Relaxed structures from a DFT study of 3-hexyne adsorbed on dried amorphous SiO2, with strained, exposed Si and 1.4 free OH per nm²

They can include metastable forms and reference structures, such as a clean host or a free molecule. Learned potentials proposed many of the starting structures, and made any amorphous part.

A slab (C6H18O58Si29), relaxed in r2SCAN+rVV10 with the first 34 atoms held:
111
Lattice="12.0481 0 0 -0.1842 12.0409 0 0 0 34" pbc="T T F"
H 6.495 8.504 5
H 1.397 2.37 5.221
H 5.891 4.253 5.189
H 11.44 11.547 5.236
O 0.269 11.591 5.618
O 0.771 2.226 5.933
O 8.161 3.645 6.092
H 10.633 4.226 6.212
Si 6.606 3.958 6.436
Si 6.571 8.685 6.449
Si 0.771 0.764 6.654
O 7.192 10.182 6.744
H 2.94 4.14 6.884
Si 9.444 3.98 7.027
O 5.941 2.668 7.147
O 7.549 7.546 7.092
O 5.076 8.57 7.086
O 2.237 0.405 7.21
O 6.488 5.182 7.481
O 9.145 0.083 7.704
O 11.695 0.874 7.784
O 9.067 5.368 7.81
O 3.884 10.753 7.875
O 9.703 2.679 7.951
Si 7.654 6.183 7.968
Si 7.948 10.878 8
Si 3.326 0.06 8.346
Si 10.2 1.178 8.301
Si 4.285 9.267 8.312
O 8.806 9.659 8.647
O 2.967 8.441 8.835
O 6.863 11.426 9.101
O 5.329 9.28 9.562
O 2.308 11.819 9.685
Si 2.995 4.282 8.363
O 3.071 5.876 8.533
Si 5.356 2.494 8.63
O 4.485 1.14 8.655
O 4.357 3.692 9.016
O 1.766 3.619 9.216
O 7.382 6.416 9.547
O 6.668 2.601 9.563
Si 2.866 7.038 9.606
O 10.415 1.051 9.881
Si 9.158 9.514 10.247
O 1.416 6.79 10.293
O 10.636 10.07 10.562
O 9.192 3.201 10.684
O 4.103 7.119 10.665
Si 7.106 11.61 10.689
Si 7.715 2.53 10.768
Si 1.374 3.292 10.769
O 9.022 7.993 10.777
O 11.822 3.098 10.88
O 8.08 0.957 10.97
Si 10.475 2.217 11.003
Si 7.734 7.029 11.001
Si 5.045 8.425 10.953
O 8.052 10.369 11.078
Si 2.038 0.278 11.163
O 2.111 1.916 11.25
O 6.454 7.891 11.524
O 0.323 11.881 11.458
O 1.774 4.602 11.687
O 5.825 11.808 11.669
Si 1.207 6.142 11.769
Si 11.345 10.693 11.89
O 4.289 9.365 12.02
O 7.005 3.104 12.076
O 8.051 5.91 12.125
O 11.735 6.093 12.346
O 2.826 11.627 12.266
O 10.377 1.49 12.425
O 0.257 9.511 12.472
O 1.944 7.262 12.718
O 10.163 11.172 12.904
Si 3.604 10.423 13.034
Si 6.272 0.038 13.295
Si 9.383 0.476 13.345
Si 1.194 8.563 13.39
O 7.694 11.688 13.461
Si 7.371 2.728 13.614
H 0.575 1.352 13.654
Si 8.228 5.725 13.738
O 6.162 1.585 13.88
Si 11.39 6.347 13.936
O 2.454 9.543 13.874
O 4.846 11.142 13.889
O 8.697 1.907 13.989
O 9.79 6.073 14.11
O 7.653 4.244 14.217
O 0.049 7.798 14.339
H 6.458 6.869 14.473
O 7.412 6.859 14.565
C 0.728 1.647 14.69
H 1.298 2.577 14.703
H 9.047 9.856 14.795
H 10.832 2.615 14.88
O 0.117 5.286 14.896
H 11.745 4.431 15.006
H 1.315 0.877 15.191
C 10.607 0.637 15.409
C 11.425 1.844 15.385
C 9.783 11.65 15.538
C 9.142 10.362 15.759
H 8.124 10.527 16.122
H 10.932 9.282 16.343
H 11.563 2.165 16.423
C 9.939 9.492 16.737
H 9.417 8.545 16.872
H 10.039 9.977 17.708

A slab (C6H18O58Si29), relaxed in r2SCAN+rVV10 with the first 34 atoms held:
111
Lattice="12.0481 0 0 -0.1842 12.0409 0 0 0 34" pbc="T T F"
H 6.495 8.504 5
H 1.397 2.37 5.221
H 5.891 4.253 5.189
H 11.44 11.547 5.236
O 0.269 11.591 5.618
O 0.771 2.226 5.933
O 8.161 3.645 6.092
H 10.633 4.226 6.212
Si 6.606 3.958 6.436
Si 6.571 8.685 6.449
Si 0.771 0.764 6.654
O 7.192 10.182 6.744
H 2.94 4.14 6.884
Si 9.444 3.98 7.027
O 5.941 2.668 7.147
O 7.549 7.546 7.092
O 5.076 8.57 7.086
O 2.237 0.405 7.21
O 6.488 5.182 7.481
O 9.145 0.083 7.704
O 11.695 0.874 7.784
O 9.067 5.368 7.81
O 3.884 10.753 7.875
O 9.703 2.679 7.951
Si 7.654 6.183 7.968
Si 7.948 10.878 8
Si 3.326 0.06 8.346
Si 10.2 1.178 8.301
Si 4.285 9.267 8.312
O 8.806 9.659 8.647
O 2.967 8.441 8.835
O 6.863 11.426 9.101
O 5.329 9.28 9.562
O 2.308 11.819 9.685
Si 2.994 4.282 8.363
O 3.066 5.876 8.536
Si 5.355 2.496 8.629
O 4.484 1.14 8.656
O 4.357 3.694 9.015
O 1.766 3.618 9.216
O 7.38 6.417 9.545
O 6.669 2.603 9.558
Si 2.862 7.04 9.61
O 10.414 1.053 9.88
O 1.413 6.791 10.299
Si 9.156 9.518 10.251
O 10.627 10.079 10.588
O 9.189 3.205 10.685
O 4.101 7.121 10.667
Si 7.107 11.614 10.688
Si 7.713 2.534 10.766
Si 1.373 3.292 10.769
O 9.021 7.995 10.776
O 11.82 3.101 10.876
O 8.078 0.961 10.968
Si 10.474 2.22 10.999
Si 7.734 7.031 10.998
Si 5.045 8.426 10.953
O 8.051 10.373 11.082
Si 2.039 0.275 11.164
O 2.108 1.914 11.249
O 6.454 7.891 11.523
O 0.327 11.874 11.464
O 1.774 4.6 11.688
O 5.83 11.809 11.674
Si 1.207 6.14 11.775
Si 11.345 10.695 11.915
O 4.294 9.367 12.021
O 6.993 3.108 12.068
O 8.052 5.907 12.116
O 2.831 11.628 12.267
O 10.381 1.486 12.416
O 11.738 6.087 12.363
O 0.256 9.507 12.487
O 1.949 7.26 12.721
Si 3.609 10.424 13.037
O 10.185 11.184 12.956
Si 6.279 0.039 13.297
Si 9.392 0.489 13.356
Si 1.2 8.559 13.398
O 7.704 11.694 13.473
H 0.686 1.117 13.612
Si 7.365 2.734 13.605
Si 8.213 5.729 13.731
O 6.164 1.587 13.88
Si 11.377 6.351 13.948
O 2.46 9.543 13.877
O 4.852 11.143 13.892
O 8.698 1.926 13.97
O 9.768 6.104 14.11
O 7.645 4.247 14.211
O 0.063 7.788 14.349
H 8.986 9.419 14.4
H 1.458 2.415 14.529
H 6.401 6.796 14.465
O 7.356 6.842 14.543
C 0.839 1.52 14.611
H 11.02 2.616 14.623
O 0.067 5.277 14.924
H 11.628 4.473 15.111
H 1.371 0.781 15.211
C 11.539 1.874 15.239
C 10.638 0.736 15.385
H 10.31 9.157 15.54
C 9.249 9.387 15.456
C 9.728 11.844 15.674
H 8.673 8.591 15.924
H 7.868 10.966 16.011
C 8.927 10.721 16.131
H 11.677 2.301 16.238
H 9.11 10.652 17.209

A slab (C6H18O58Si29), relaxed in r2SCAN+rVV10 with the first 34 atoms held:
111
Lattice="12.0481 0 0 -0.1842 12.0409 0 0 0 34" pbc="T T F"
H 6.495 8.504 5
H 1.397 2.37 5.221
H 5.891 4.253 5.189
H 11.44 11.547 5.236
O 0.269 11.591 5.618
O 0.771 2.226 5.933
O 8.161 3.645 6.092
H 10.633 4.226 6.212
Si 6.606 3.958 6.436
Si 6.571 8.685 6.449
Si 0.771 0.764 6.654
O 7.192 10.182 6.744
H 2.94 4.14 6.884
Si 9.444 3.98 7.027
O 5.941 2.668 7.147
O 7.549 7.546 7.092
O 5.076 8.57 7.086
O 2.237 0.405 7.21
O 6.488 5.182 7.481
O 9.145 0.083 7.704
O 11.695 0.874 7.784
O 9.067 5.368 7.81
O 3.884 10.753 7.875
O 9.703 2.679 7.951
Si 7.654 6.183 7.968
Si 7.948 10.878 8
Si 3.326 0.06 8.346
Si 10.2 1.178 8.301
Si 4.285 9.267 8.312
O 8.806 9.659 8.647
O 2.967 8.441 8.835
O 6.863 11.426 9.101
O 5.329 9.28 9.562
O 2.308 11.819 9.685
Si 2.983 4.29 8.351
O 3.08 5.882 8.511
Si 5.342 2.503 8.633
O 4.484 1.141 8.651
O 4.336 3.694 9.01
O 1.746 3.632 9.192
O 6.596 2.633 9.643
O 7.4 6.396 9.556
Si 2.861 7.037 9.59
O 10.459 1.075 9.87
O 1.394 6.789 10.236
Si 9.106 9.521 10.279
O 9.165 3.242 10.547
O 4.089 7.118 10.659
O 10.521 10.163 10.726
Si 7.067 11.618 10.684
Si 7.73 2.514 10.762
Si 1.366 3.32 10.75
O 9.011 7.992 10.787
O 8.113 0.935 10.876
Si 10.454 2.297 10.921
O 11.808 3.16 10.868
Si 7.739 6.999 11.024
Si 5.048 8.415 10.953
O 7.949 10.334 11.085
Si 2.026 0.29 11.161
O 2.087 1.933 11.227
O 6.444 7.852 11.521
O 0.311 11.904 11.497
O 5.787 11.919 11.644
O 1.783 4.633 11.65
Si 1.195 6.171 11.725
O 4.305 9.389 11.997
Si 11.329 10.755 12.012
O 7.197 2.978 12.188
O 8.069 5.887 12.159
O 10.222 1.598 12.339
O 11.738 6.112 12.318
O 2.824 11.642 12.255
O 1.936 7.317 12.637
O 0.205 9.55 12.574
H 3.946 5.61 12.675
Si 3.605 10.43 13.015
O 10.247 11.332 13.137
Si 9.322 0.524 13.218
Si 6.255 0.072 13.278
H 5.478 5.043 13.261
O 7.688 11.712 13.321
H 3.765 3.251 13.443
Si 1.199 8.567 13.407
C 4.461 5.295 13.584
Si 7.517 2.653 13.75
Si 8.291 5.698 13.782
Si 11.445 6.309 13.931
O 2.461 9.559 13.857
O 4.846 11.165 13.863
O 6.244 1.571 13.983
O 9.858 6.036 14.111
O 8.808 1.753 14.23
C 3.782 4.058 14.177
O 7.808 4.176 14.28
O 0.113 7.746 14.358
H 2.757 4.291 14.465
C 4.506 6.413 14.514
O 7.49 6.795 14.629
H 6.518 6.787 14.699
O 0.202 5.208 14.814
H 11.823 4.357 14.938
H 4.316 3.708 15.061
C 4.527 7.313 15.322
H 6.347 9.375 15.5
H 3.865 9.172 15.99
C 4.575 8.397 16.293
C 5.972 9.007 16.455
H 6.682 8.268 16.825
H 5.933 9.839 17.158
H 4.222 8.02 17.258

A slab (C6H18O58Si29), relaxed in r2SCAN+rVV10 with the first 34 atoms held:
111
Lattice="12.0481 0 0 -0.1842 12.0409 0 0 0 34" pbc="T T F"
H 6.495 8.504 5
H 1.397 2.37 5.221
H 5.891 4.253 5.189
H 11.44 11.547 5.236
O 0.269 11.591 5.618
O 0.771 2.226 5.933
O 8.161 3.645 6.092
H 10.633 4.226 6.212
Si 6.606 3.958 6.436
Si 6.571 8.685 6.449
Si 0.771 0.764 6.654
O 7.192 10.182 6.744
H 2.94 4.14 6.884
Si 9.444 3.98 7.027
O 5.941 2.668 7.147
O 7.549 7.546 7.092
O 5.076 8.57 7.086
O 2.237 0.405 7.21
O 6.488 5.182 7.481
O 9.145 0.083 7.704
O 11.695 0.874 7.784
O 9.067 5.368 7.81
O 3.884 10.753 7.875
O 9.703 2.679 7.951
Si 7.654 6.183 7.968
Si 7.948 10.878 8
Si 3.326 0.06 8.346
Si 10.2 1.178 8.301
Si 4.285 9.267 8.312
O 8.806 9.659 8.647
O 2.967 8.441 8.835
O 6.863 11.426 9.101
O 5.329 9.28 9.562
O 2.308 11.819 9.685
Si 2.921 4.259 8.37
Si 5.33 2.519 8.622
O 2.999 5.854 8.556
O 4.495 1.136 8.66
O 4.286 3.674 9.014
O 1.684 3.561 9.206
O 6.649 2.747 9.522
O 7.389 6.432 9.54
Si 2.862 7.039 9.619
O 10.369 1.003 9.879
Si 9.166 9.574 10.273
O 1.44 6.788 10.355
Si 7.674 2.637 10.741
O 9.2 3.206 10.72
O 4.122 7.121 10.652
O 10.643 10.07 10.701
Si 7.084 11.67 10.686
Si 1.333 3.204 10.772
O 9.02 8.047 10.768
O 7.955 1.062 10.911
Si 5.063 8.424 10.946
Si 10.393 2.115 11.048
O 11.8 2.923 11.003
Si 7.751 7.066 10.977
O 8.097 10.482 11.104
Si 2.083 0.251 11.174
O 2.148 1.878 11.252
O 6.475 7.914 11.513
O 0.388 11.817 11.494
O 1.768 4.508 11.66
O 5.788 11.841 11.661
Si 1.248 6.046 11.79
Si 11.636 10.474 11.912
O 6.944 3.288 12.005
O 4.358 9.368 12.036
O 8.086 5.958 12.093
O 0.661 9.268 12.122
O 11.765 6.031 12.338
O 2.863 11.591 12.266
O 10.123 1.284 12.407
O 2.083 7.034 12.802
Si 3.65 10.406 13.046
Si 6.169 0.189 13.269
Si 1.367 8.414 13.315
O 10.793 10.733 13.288
O 7.592 11.946 13.517
Si 7.152 2.997 13.578
Si 9.143 0.855 13.657
Si 8.182 5.886 13.717
O 6.008 1.771 13.779
Si 11.383 6.344 13.908
O 2.557 9.441 13.867
O 4.826 11.223 13.902
O 8.523 2.309 14.076
O 9.773 6.101 14.083
O 7.362 4.514 14.19
O 0.091 7.805 14.206
H 1.716 0.035 14.43
H 6.518 7.183 14.438
O 7.475 7.133 14.466
C 10.959 11.31 14.541
C 10.28 0.22 14.926
O 0.075 5.326 14.931
H 0.341 9.827 15.049
H 11.669 4.508 15.147
C 0.039 10.809 15.389
C 1.225 11.775 15.433
H 10.223 2.962 15.644
H 11.879 2.34 15.792
H 2.081 11.311 15.925
H 1.152 0.64 15.981
C 10.881 2.323 16.236
C 10.331 0.889 16.278
H 11.717 10.647 16.404
H 9.32 0.926 16.699
H 10.928 0.298 16.976
H 10.947 2.743 17.242
